Relaxed structures: Pbam PbZrO3(011) on Pna21 ZnCl2(100)

1 cell of PbZrO3(011) on 2 of ZnCl2(100), with [100] along [001]; the film is strained by +4.8% and +3.0% in the plane and −2.7% along its normal. The learned potential PET-MAD placed the film on the substrate, for up to three pairs of terminations. DFT then relaxed up to 6 Å on each side of the interface, with the rest of the substrate held and the rest of the film rigid, and the same atoms of each slab alone.

The interface (48 Cl, 72 O, 24 Pb, 24 Zn and 24 Zr atoms), relaxed in r2SCAN+rVV10:
192
Lattice="6.0558 0 0 0 15.0614 0 0 0 51.84" pbc="T T F"
Cl 0.746 0.557 6.641
Cl 0.746 8.087 6.641
Cl 0.758 4.415 6.677
Cl 0.758 11.946 6.677
Zn 2.848 4.453 7.375
Zn 2.848 11.984 7.375
Cl 3.817 2.491 7.458
Cl 3.817 10.021 7.458
Zn 0.098 2.361 7.581
Zn 0.098 9.892 7.581
Cl 3.813 6.365 7.846
Cl 3.813 13.896 7.846
Cl 0.699 2.779 9.796
Cl 0.699 10.31 9.796
Zn 3.049 6.632 9.986
Zn 3.049 14.163 9.986
Cl 0.783 6.559 10.065
Cl 0.783 14.09 10.065
Cl 3.819 0.979 10.939
Cl 3.819 8.51 10.939
Zn 0.059 0.975 10.995
Cl 3.773 4.709 10.986
Zn 0.059 8.506 10.995
Cl 3.773 12.239 10.986
Zn 3.016 4.705 13.123
Zn 3.016 12.235 13.123
Cl 0.754 0.96 13.152
Cl 0.743 4.718 13.198
Cl 0.754 8.491 13.152
Cl 0.743 12.249 13.198
Cl 3.771 2.813 14.127
Cl 3.771 10.343 14.127
Zn 6.044 2.826 14.202
Cl 3.781 6.571 14.173
Zn 6.044 10.357 14.202
Cl 3.781 14.102 14.173
Cl 0.754 2.805 16.336
Zn 3.016 6.591 16.307
Cl 0.754 10.336 16.336
Zn 3.016 14.122 16.307
Cl 0.743 6.578 16.382
Cl 0.743 14.109 16.382
Cl 3.771 0.953 17.311
Cl 3.771 8.483 17.311
Zn 6.044 0.939 17.386
Cl 3.781 4.725 17.357
Zn 6.044 8.47 17.386
Cl 3.781 12.256 17.357
Cl 0.735 4.712 19.457
Zn 2.994 4.795 19.459
Cl 0.804 8.459 19.5
Zn 3.032 12.097 19.502
Cl 0.698 0.938 19.555
Cl 0.764 12.106 19.777
Cl 3.803 2.901 20.391
Zn 0.013 2.865 20.546
Cl 3.812 6.596 20.529
Cl 3.598 14.053 20.549
Cl 3.842 10.28 20.595
Zn 0.071 10.175 20.8
Cl 0.658 6.609 22.416
Cl 0.987 2.93 22.633
Zn 2.863 6.6 22.586
Zn 3.276 14.131 22.785
Cl 0.825 10.105 22.943
Cl 4.124 1.159 22.991
Cl 3.982 8.304 23.673
Cl 3.661 12.194 23.778
Cl 3.62 4.874 23.947
Zn 0.057 1.51 24.126
Cl 1.175 14.495 24.099
Zn 0.19 8.183 24.245
O 1.465 7.155 25.286
O 3.996 14.821 25.726
O 5.647 2.135 25.84
Pb 3.309 1.881 25.867
Zr 2.622 5.8 26.138
O 6.005 9.335 26.063
Pb 2.342 9.489 26.07
Zr 2.883 13.219 26.155
O 1.325 11.859 26.537
O 4.208 11.983 26.89
O 1.272 4.647 26.958
O 4.196 4.571 27.009
O 3.19 7.318 27.368
Zr 5.799 10.904 27.43
Zr 5.862 3.399 27.503
Pb 5.743 15.028 27.504
Pb 5.633 7.497 27.6
O 2.34 14.271 27.795
O 4.147 1.764 28.073
O 1.024 1.821 28.361
O 1.567 9.622 28.387
O 4.642 9.419 28.612
O 0.077 12.131 29.11
Zr 2.76 0.69 29.205
Pb 2.404 11.955 29.244
Pb 3.228 4.545 29.305
Zr 2.791 8.209 29.279
O 5.599 4.213 29.418
O 4.251 6.75 29.866
O 1.275 6.929 29.857
O 4.322 14.58 30.021
O 1.266 14.751 30.368
O 2.645 2.237 30.659
Pb 0.173 1.956 30.827
Zr 5.929 5.762 30.825
Pb 5.476 9.652 30.837
Zr 5.733 13.296 30.829
O 3.092 9.275 31.03
O 1.445 11.948 31.419
O 4.5 11.778 31.531
O 4.129 4.702 31.804
O 1.119 4.524 31.911
O 5.53 7.21 32.303
Zr 2.894 3.189 32.506
Pb 3.152 6.835 32.5
Zr 2.695 10.721 32.51
Pb 2.4 14.547 32.508
O 6 14.218 32.682
O 1.315 1.689 33.033
O 4.317 1.854 33.17
O 1.281 9.555 33.437
O 4.334 9.703 33.575
O 2.978 12.244 33.928
Zr 5.723 0.678 34.099
Pb 0.123 4.568 34.116
Zr 5.919 8.214 34.101
Pb 5.427 11.922 34.097
O 2.501 4.196 34.303
O 4.153 6.866 34.695
O 1.099 6.7 34.806
O 1.464 14.68 35.08
O 4.473 14.513 35.189
O 0.068 2.129 35.576
Pb 2.448 1.75 35.774
Zr 2.901 5.639 35.784
Pb 3.197 9.458 35.785
Zr 2.703 13.167 35.778
O 5.647 9.137 35.953
O 4.282 11.667 36.306
O 1.28 11.833 36.446
O 4.308 4.463 36.711
O 1.258 4.627 36.849
O 2.622 7.161 37.203
Zr 5.733 3.131 37.376
Pb 0.173 6.853 37.374
Zr 5.929 10.658 37.372
Pb 5.476 14.549 37.384
O 3.092 14.171 37.577
O 1.445 1.784 37.966
O 4.5 1.613 38.079
O 4.129 9.599 38.352
O 1.119 9.421 38.459
O 5.53 12.107 38.85
Pb 3.152 11.732 39.047
Zr 2.695 0.556 39.058
Pb 2.4 4.383 39.055
Zr 2.894 8.085 39.053
O 6 4.053 39.229
O 1.289 6.633 39.494
O 4.298 6.761 39.788
O 1.371 14.413 40.047
O 4.431 14.65 40.011
Pb 5.369 1.859 40.492
O 3.065 2.092 40.501
Pb 0.16 9.499 40.544
Zr 5.876 13.101 40.626
Zr 5.786 5.603 40.657
O 2.472 9.194 40.801
O 1.042 11.588 41.221
O 3.99 12.062 41.272
O 1.614 4.582 41.425
O 4.582 4.451 41.797
O 0.166 7.014 42.12
Pb 3.017 13.944 42.2
Zr 2.817 3.048 42.444
Pb 2.633 6.334 42.408
Zr 2.645 10.535 42.485
O 5.76 14.018 42.547
O 1.342 1.84 43.022
O 4.316 1.788 43.164
O 4.25 9.535 43.153
O 1.262 9.468 43.512
Zr 5.933 0.681 43.615
Zr 5.7 8.28 43.578
O 2.349 12.245 43.625
O 2.94 4.507 43.883
Pb 5.14 4.705 44.297
Pb 0.297 12.572 44.458
O 5.142 6.852 44.768
O 0.249 14.704 45.182

The strained slab of Pbam PbZrO3(011) alone (72 O, 24 Pb and 24 Zr atoms), relaxed in r2SCAN+rVV10:
120
Lattice="6.0558 0 0 0 15.0614 0 0 0 33.6" pbc="T T F"
O 2.317 6.724 6.567
O 3.498 14.582 7.031
Pb 2.284 8.851 7.304
Pb 3.49 1.677 7.46
O 5.703 1.864 7.846
Zr 2.701 5.678 8.119
O 0.227 9.161 8.118
O 1.298 11.943 8.238
Zr 2.924 13.123 8.175
O 4.31 4.553 8.572
O 4.357 11.852 8.597
O 1.227 4.539 8.722
O 2.865 7.393 9.195
Pb 5.946 0.053 9.333
Zr 5.825 3.317 9.287
Zr 5.973 10.867 9.257
Pb 5.616 7.462 9.563
O 2.421 14.359 9.655
O 4.061 1.827 9.901
O 0.971 1.779 10.318
O 4.628 9.345 10.473
O 1.519 9.811 10.52
O 0.093 12.209 10.942
Zr 2.835 0.731 11.092
Zr 2.746 8.308 11.118
O 5.548 4.245 11.235
Pb 2.405 11.909 11.196
Pb 3.248 4.511 11.265
O 4.186 6.751 11.729
O 1.178 6.996 11.674
O 4.334 14.657 11.974
O 1.283 14.788 12.251
O 2.674 2.33 12.504
Pb 0.172 1.974 12.688
Zr 5.928 5.779 12.686
Pb 5.475 9.67 12.698
Zr 5.732 13.314 12.69
O 3.091 9.293 12.891
O 1.443 11.966 13.28
O 4.499 11.795 13.393
O 4.128 4.72 13.666
O 1.117 4.542 13.773
O 5.528 7.228 14.164
Zr 2.893 3.206 14.367
Pb 3.151 6.853 14.362
Zr 2.694 10.738 14.372
Pb 2.399 14.565 14.369
O 5.999 14.235 14.543
O 1.314 1.707 14.895
O 4.316 1.871 15.031
O 1.279 9.572 15.298
O 4.333 9.721 15.436
O 2.977 12.262 15.789
Zr 5.721 0.696 15.96
Pb 0.122 4.586 15.977
Zr 5.918 8.231 15.963
Pb 5.426 11.94 15.958
O 2.499 4.213 16.164
O 4.152 6.884 16.557
O 1.098 6.718 16.668
O 1.462 14.697 16.941
O 4.471 14.531 17.05
O 0.067 2.147 17.438
Pb 2.447 1.767 17.635
Zr 2.9 5.656 17.645
Pb 3.196 9.476 17.646
Zr 2.702 13.185 17.64
O 5.645 9.155 17.814
O 4.281 11.685 18.168
O 1.279 11.85 18.307
O 4.306 4.481 18.573
O 1.256 4.645 18.711
O 2.621 7.179 19.064
Zr 5.732 3.149 19.237
Pb 0.172 6.87 19.235
Zr 5.928 10.676 19.233
Pb 5.475 14.566 19.246
O 3.091 14.189 19.439
O 1.443 1.801 19.828
O 4.499 1.631 19.94
O 4.128 9.617 20.213
O 1.117 9.439 20.32
O 5.528 12.125 20.711
Zr 2.694 0.573 20.919
Pb 2.399 4.4 20.916
Zr 2.893 8.103 20.915
Pb 3.151 11.75 20.909
O 5.999 4.071 21.09
O 1.288 6.65 21.356
O 4.296 6.778 21.649
O 1.369 14.431 21.909
O 4.43 14.668 21.872
Pb 5.367 1.876 22.353
O 3.064 2.11 22.362
Pb 0.158 9.516 22.405
Zr 5.784 5.621 22.518
Zr 5.875 13.119 22.487
O 2.471 9.211 22.663
O 1.041 11.605 23.082
O 3.989 12.079 23.133
O 1.613 4.6 23.286
O 4.581 4.468 23.659
O 0.165 7.032 23.981
Pb 3.016 13.961 24.061
Zr 2.816 3.065 24.305
Pb 2.631 6.352 24.269
Zr 2.644 10.552 24.346
O 5.759 14.036 24.409
O 1.341 1.857 24.883
O 4.315 1.805 25.026
O 4.248 9.552 25.014
Zr 5.699 8.297 25.439
O 1.261 9.486 25.374
Zr 5.931 0.698 25.477
O 2.348 12.262 25.487
O 2.939 4.524 25.745
Pb 5.139 4.723 26.158
Pb 0.296 12.59 26.319
O 5.141 6.869 26.629
O 0.247 14.722 27.043
